Relaxed structures: MgI2 on PtSeS

In the stack, the two sheets are strained by up to about 3% to share a cell.

The stack (I6Mg3Pt4S4Se4), relaxed in r2SCAN+rVV10:
21
Lattice="7.2057 0 0 -3.6028 6.2403 0 0 0 23.5049" pbc="T T F"
Se 1.8 1.041 6.998
Se 5.403 1.039 6.999
Se 0 4.16 6.999
Se 3.605 4.16 6.998
Pt 3.601 0 8.354
Pt -1.801 3.119 8.354
Pt 1.803 3.121 8.353
Pt -3.603 6.239 8.353
S 0.007 2.079 9.57
S 3.604 2.08 9.582
S -1.803 5.196 9.578
S 1.796 5.205 9.575
I 2.715 0.173 13.152
I -0.9 2.252 13.165
I 2.718 4.325 13.158
Mg 0.314 0.179 14.829
Mg 3.904 2.233 14.832
Mg 0.314 4.34 14.829
I 5.115 0.169 16.505
I 1.51 2.251 16.505
I -2.092 4.331 16.503
